HgAt2 (P42/nmc)

This crystal was modelled from ZnAt2 (P42/nmc; itself a constructed crystal) by replacing Zn by Hg.

Method
We optimised the atoms and lattice with plane-wave HSE06+D3 in VASP, keeping the symmetry. For comparison we relaxed it with r2SCAN+D3(BJ) (our DFT code) and r2SCAN+D4+SOC (our DFT code).

Computing times, on virtual CPUs of a shared AMD EPYC server
Method | k-points | One run
HSE06+D3 (VASP) | 4×4×2 | not given
r2SCAN+D3(BJ) (our DFT code) | 5×5×2 | 47 s on 1 CPU
r2SCAN+D4+SOC (our DFT code) | 5×5×2 | 86 s on 2 CPUs
HLE17 (VASP) | 5×5×2 | not given
RS-DDH (VASP) | 3×3×1 | not given
One run is the wall time to compute the 6-atom cell from scratch, at fixed geometry with those k-points, plus any analysis of its bands, orbitals and charges, which differs between methods. One run of RS-DDH (VASP) leaves out the run for its permittivity. Semilocal runs correct the energies, forces and stresses of HSE06+D3 (VASP) for a coarse k-mesh, and a single run's time leaves them out.

Spin-orbit coupling splits the 6p bands of At by 2 eV or more, so the gaps, masses and densities of states of a method without it are rough. HSE06+D3 (VASP): In tests on layered crystals, this functional mostly had a layer's own lattice within 1%, but put the layers 2 to 3% too far apart. The HSE06+D3 k-mesh is coarse, which can put its gap about 0.05 eV off.

Structure
The crystal is tetragonal (P42/nmc). Its primitive cell in POSCAR format:
HgAt2
1.0
4.525 0 0
0 4.525 0
0 0 13.0199
Hg At
2 4
Direct
0 0 0.5
0.5 0.5 0
0.5 0 0.8601
0 0.5 0.6399
0.5 0 0.3601
0 0.5 0.1399

Hg has 4 At at 2.90 Å.

Properties
Property | HSE06+D3 | r2SCAN+D3(BJ) | r2SCAN+D4+SOC
Band gap (eV) | 1.22 | 0.68 | 0.00
Formation energy (eV/atom) | n/a | −0.484 | −0.198
Volume per atom (Å³) | 44.43 | 43.80 | 44.46
Harmonic-mean electron mass (m_e) | n/a | 0.104 | n/a
Harmonic-mean hole mass (m_e) | n/a | 0.27 | n/a

In HSE06+D3 the gap is direct; the valence edge is mainly At p; the conduction edge is mainly Hg s and At p. HLE17 in the program VASP disagrees on the harmonic-mean hole mass, giving 0.56 m_e.

Stability
At 0 K, HSE06+D3 finds no imaginary vibration at the zone centre.